Relaxed surfaces of Mo2ZnLi2O8 (R3)

Miller indices refer to the conventional cell with roughly a = 14.6 Å, c = 9.6 Å. A slab's termination, or an adsorbate's site, needn't be the most stable one. Unless it was free, the lattice is the bulk crystal's, which may come from another functional.

A (11-20) slab (6 Li, 6 Mo, 24 O and 3 Zn atoms), relaxed in r2SCAN with the first 23 atoms held:
39
Lattice="8.9937 0 0 3.4252 8.9823 0 0 0 21.9697" pbc="T T F"
O 8.899 4.293 8.214
O 1.974 1.735 8.298
O 4.662 0.764 8.424
O 10.174 7.084 8.411
O 7.982 1.554 8.455
O 6.04 3.668 8.455
O 3.062 4.905 8.606
O 7.039 6.716 8.659
O 3.947 7.706 8.705
Li 0.568 0.612 9.042
Li 1.597 3.568 8.97
Mo 2.704 6.601 9.169
Zn 4.687 0.848 10.338
Mo 6.803 6.837 10.409
O 1.433 3.624 10.899
O 5.382 5.975 10.882
O 11.47 6.656 10.917
O 6.661 8.576 10.9
O 0.256 0.643 10.999
O 4.076 2.551 10.971
O 6.324 0.231 11.141
O 7.529 2.911 11.239
O 8.254 6.199 11.196
O 7.448 2.939 6.062
O 6.387 8.893 6.258
O 3.867 2.696 6.394
Mo 3.345 1.208 7.29
Mo 7.576 3.065 7.749
Zn 4.391 3.926 7.696
Zn 8.661 6.108 7.994
Li 8.715 4.293 11.221
Li 9.792 7.368 11.513
Mo 7.743 1.253 11.715
Li 1.778 0.343 11.99
Mo 2.751 3.133 12.005
Li 3.872 5.943 12.04
O 2.22 1.817 13.013
O 3.264 4.509 12.959
O 7.878 1.103 13.408

A (11-20) slab (6 Li, 6 Mo, 24 O and 3 Zn atoms), relaxed in r2SCAN with the first 8 atoms held:
39
Lattice="8.9937 0 0 3.4252 8.9823 0 0 0 21.9697" pbc="T T F"
O 7.448 2.939 6.062
O 6.387 8.893 6.258
O 3.867 2.696 6.393
Mo 3.345 1.208 7.29
Mo 7.576 3.065 7.749
Zn 4.391 3.926 7.696
Zn 8.661 6.108 7.994
O 8.899 4.293 8.214
O 10.193 7.163 8.165
O 1.965 1.717 8.312
O 4.703 0.735 8.358
O 6.073 3.792 8.425
O 7.923 1.532 8.49
O 3.032 4.956 8.487
O 6.991 6.766 8.592
O 3.98 7.713 8.553
Li 1.569 3.518 8.926
Li 0.546 0.642 8.966
Mo 2.699 6.662 8.992
Zn 4.885 1.032 10.231
Mo 6.808 6.942 10.359
O 4.143 2.729 10.676
O 11.414 6.73 10.739
O 1.446 3.777 10.823
O 6.832 8.66 10.837
O 0.362 0.547 10.885
O 5.338 6.25 10.954
O 6.356 0.205 11.109
O 8.24 6.168 11.084
Li 8.683 4.258 11.288
Li 9.749 7.326 11.432
Mo 7.88 1.037 11.767
O 7.693 2.775 11.752
Mo 2.85 3.265 11.804
Li 1.932 0.396 11.869
Li 3.78 6.204 11.998
O 2.389 1.919 12.805
O 3.366 4.612 12.786
O 8.093 0.456 13.358

A (11-20) slab with H2O added as an adsorbate (2 H, 6 Li, 6 Mo, 25 O and 3 Zn atoms), relaxed in r2SCAN with the first 8 atoms held:
42
Lattice="8.9937 0 0 3.4252 8.9823 0 0 0 21.9697" pbc="T T F"
O 7.448 2.939 6.062
O 6.387 8.893 6.258
O 3.867 2.696 6.393
Mo 3.345 1.208 7.29
Mo 7.576 3.065 7.749
Zn 4.391 3.926 7.696
Zn 8.661 6.108 7.994
O 8.899 4.293 8.214
O 10.206 7.138 8.228
O 1.962 1.714 8.311
O 4.691 0.722 8.367
O 6.073 3.79 8.426
O 7.923 1.532 8.488
O 3.039 4.938 8.523
O 6.966 6.762 8.509
O 3.989 7.711 8.606
Li 1.571 3.518 8.932
Li 0.54 0.642 8.976
Mo 2.719 6.643 9.049
Zn 4.732 0.963 10.256
Mo 6.723 6.884 10.274
O 4.071 2.681 10.716
O 10.374 3.754 10.834
O 5.281 6.089 10.794
O 11.418 6.724 10.79
O 6.688 8.591 10.809
O 0.244 0.594 10.907
O 8.172 6.143 11.01
O 6.265 0.19 11.113
Li 8.608 4.245 11.192
Li 9.696 7.283 11.351
Mo 7.758 1.073 11.747
O 7.55 2.802 11.69
Mo 2.773 3.229 11.83
Li 1.807 0.241 11.995
Li 3.853 6.235 12.106
O 2.293 1.88 12.824
O 3.31 4.573 12.806
O 4.394 7.819 13.244
O 7.983 0.525 13.38
H 3.617 8.418 13.456
H 4.812 7.626 14.09

A (11-20) slab with H2O added as an adsorbate (2 H, 6 Li, 6 Mo, 25 O and 3 Zn atoms), relaxed in r2SCAN with the first 9 atoms held:
42
Lattice="8.9937 0 0 3.4252 8.9823 0 0 0 21.9697" pbc="T T F"
O 7.878 1.103 6.062
O 2.22 1.817 6.457
O 3.264 4.509 6.511
Li 3.872 5.943 7.43
Li 1.778 0.343 7.479
Mo 2.751 3.133 7.465
Mo 7.743 1.253 7.755
Li 9.792 7.368 7.957
Li 8.715 4.293 8.249
O 7.506 2.929 8.187
O 8.299 6.19 8.233
O 6.302 0.211 8.275
O 5.403 6.038 8.406
O 6.709 8.588 8.45
O 0.243 0.614 8.51
O 1.418 3.649 8.528
O 11.473 6.675 8.54
O 4.059 2.609 8.585
Mo 6.823 6.867 8.952
Zn 4.726 0.907 9.068
Mo 2.694 6.616 10.296
Li 1.581 3.472 10.446
Li 0.495 0.621 10.472
O 6.99 6.751 10.704
O 6.155 3.768 10.794
O 3.01 4.904 10.83
O 3.975 7.666 10.758
O 4.685 0.588 10.963
O 10.186 7.171 11.042
O 2.008 1.608 11.118
O 8.99 4.414 11.131
O 8.087 1.634 11.306
Zn 4.456 3.906 11.441
Mo 7.653 3.274 11.67
Zn 8.621 6.271 11.65
Mo 3.42 1.131 12.088
O 4.009 2.669 12.811
O 7.419 3.538 13.346
O 6.561 8.866 13.254
O 7.985 6.603 13.488
H 7.369 7.386 13.511
H 7.551 5.829 13.874

A (11-20) slab with NH3 added as an adsorbate (3 H, 6 Li, 6 Mo, 1 N, 24 O and 3 Zn atoms), relaxed in r2SCAN with the first 8 atoms held:
43
Lattice="8.9937 0 0 3.4252 8.9823 0 0 0 21.9697" pbc="T T F"
O 7.448 2.939 6.062
O 6.387 8.893 6.258
O 3.867 2.696 6.393
Mo 3.345 1.208 7.29
Mo 7.576 3.065 7.749
Zn 4.391 3.926 7.696
Zn 8.661 6.108 7.994
O 8.899 4.293 8.214
O 10.203 7.139 8.246
O 1.961 1.711 8.312
O 4.689 0.727 8.374
O 6.074 3.798 8.417
O 7.916 1.524 8.475
O 3.04 4.939 8.526
O 6.971 6.78 8.504
O 3.993 7.71 8.624
Li 1.576 3.515 8.933
Li 0.531 0.646 8.994
Mo 2.719 6.642 9.058
Zn 4.737 0.966 10.265
Mo 6.729 6.909 10.268
O 4.086 2.7 10.714
O 10.397 3.763 10.838
O 5.301 6.092 10.79
O 11.422 6.714 10.798
O 6.657 8.618 10.802
O 9.211 0.599 10.922
O 8.188 6.195 11.006
Li 8.636 4.302 11.145
O 6.242 0.213 11.178
Li 9.718 7.318 11.366
O 7.512 2.886 11.476
Mo 7.732 1.171 11.725
Mo 2.796 3.244 11.833
Li 1.773 0.319 11.922
Li 3.889 6.253 12.1
O 2.322 1.88 12.818
O 3.326 4.593 12.811
O 7.944 0.844 13.397
N 4.311 7.606 13.719
H 3.651 8.379 13.857
H 5.193 7.904 14.129
H 3.993 6.852 14.326

A (11-20) slab with NH3 added as an adsorbate (3 H, 6 Li, 6 Mo, 1 N, 24 O and 3 Zn atoms), relaxed in r2SCAN with the first 8 atoms held:
43
Lattice="8.9937 0 0 3.4252 8.9823 0 0 0 21.9697" pbc="T T F"
O 7.448 2.939 6.062
O 6.387 8.893 6.258
O 3.867 2.696 6.393
Mo 3.345 1.208 7.29
Mo 7.576 3.065 7.749
Zn 4.391 3.926 7.696
Zn 8.661 6.108 7.994
O 8.899 4.293 8.214
O 10.186 7.184 8.029
O 1.964 1.718 8.312
O 4.698 0.747 8.371
O 6.073 3.791 8.422
O 3.014 4.969 8.422
O 7.923 1.532 8.491
O 3.975 7.741 8.502
O 6.987 6.783 8.562
Li 1.587 3.533 8.878
Mo 2.675 6.69 8.893
Li 0.546 0.647 8.988
Zn 4.883 1.019 10.247
Mo 6.796 6.956 10.328
O 11.358 6.739 10.625
O 4.178 2.741 10.716
O 1.473 3.758 10.786
O 6.82 8.673 10.833
O 0.332 0.517 10.931
O 5.323 6.256 10.912
O 8.217 6.168 11.037
Li 8.7 4.288 11.146
O 6.346 0.223 11.172
O 7.679 2.827 11.608
Li 9.762 7.278 11.629
Mo 7.855 1.097 11.772
Mo 2.86 3.288 11.802
Li 1.937 0.429 11.857
Li 3.719 6.225 11.854
O 2.391 1.951 12.814
O 3.321 4.676 12.772
O 8.056 0.674 13.423
N 10.168 6.933 13.605
H 10.76 6.132 13.807
H 10.641 7.763 13.96
H 9.336 6.817 14.173

A (11-20) slab with NH3 added as an adsorbate (3 H, 6 Li, 6 Mo, 1 N, 24 O and 3 Zn atoms), relaxed in r2SCAN with the first 9 atoms held:
43
Lattice="8.9937 0 0 3.4252 8.9823 0 0 0 21.9697" pbc="T T F"
O 7.878 1.103 6.062
O 2.22 1.817 6.457
O 3.264 4.509 6.511
Li 3.872 5.943 7.43
Li 1.778 0.343 7.479
Mo 2.751 3.133 7.465
Mo 7.743 1.253 7.755
Li 9.792 7.368 7.957
Li 8.715 4.293 8.249
O 7.511 2.931 8.183
O 8.29 6.192 8.246
O 6.297 0.219 8.283
O 5.393 6.043 8.436
O 0.248 0.61 8.497
O 1.415 3.657 8.518
O 11.477 6.702 8.516
O 6.702 8.586 8.492
O 4.049 2.604 8.597
Mo 6.82 6.862 8.984
Zn 4.729 0.904 9.105
Mo 2.683 6.634 10.273
Li 0.514 0.622 10.434
Li 1.578 3.494 10.428
O 6.163 3.77 10.747
O 6.998 6.727 10.734
O 3 4.922 10.794
O 3.957 7.681 10.765
O 4.649 0.61 11.005
O 10.161 7.155 11.015
O 1.972 1.663 11.109
O 8.986 4.381 11.132
O 8.048 1.588 11.197
Zn 4.464 3.93 11.369
Mo 7.645 3.222 11.616
Zn 8.623 6.239 11.701
Mo 3.378 1.209 12.102
O 3.979 2.762 12.789
O 3.054 0.028 13.313
O 7.403 3.405 13.302
N 8.057 6.535 13.589
H 7.382 7.313 13.599
H 7.608 5.689 13.936
H 8.801 6.772 14.235

A (11-20) slab (6 Li, 6 Mo, 24 O and 3 Zn atoms), relaxed in r2SCAN with the first 9 atoms held:
39
Lattice="8.9937 0 0 3.4252 8.9823 0 0 0 21.9697" pbc="T T F"
O 7.878 1.103 6.062
O 2.22 1.817 6.457
O 3.264 4.509 6.511
Li 3.872 5.943 7.43
Li 1.778 0.343 7.479
Mo 2.751 3.133 7.465
Mo 7.743 1.253 7.755
Li 9.792 7.368 7.957
Li 8.715 4.293 8.249
O 7.516 2.944 8.149
O 6.281 0.223 8.266
O 0.254 0.566 8.441
O 8.287 6.206 8.379
O 1.422 3.669 8.533
O 5.386 6.074 8.47
O 4.064 2.584 8.554
O 11.463 6.656 8.564
O 6.696 8.598 8.561
Mo 6.79 6.892 9.063
Zn 4.776 0.94 9.191
Li 0.51 0.595 10.35
Mo 2.731 6.607 10.313
Li 1.616 3.469 10.433
O 7.859 1.475 10.753
O 3.073 4.91 10.837
O 6.971 6.735 10.835
O 4.005 7.671 10.753
O 6.106 3.812 11.017
O 4.585 0.666 11.066
O 1.871 1.672 11.098
O 10.206 7.105 11.104
O 8.978 4.212 11.205
Zn 8.668 6.06 11.3
Mo 7.613 2.99 11.571
Zn 4.425 3.934 11.729
Mo 3.243 1.193 12.141
O 3.776 2.713 12.975
O 7.534 2.718 13.238
O 6.255 8.958 13.245
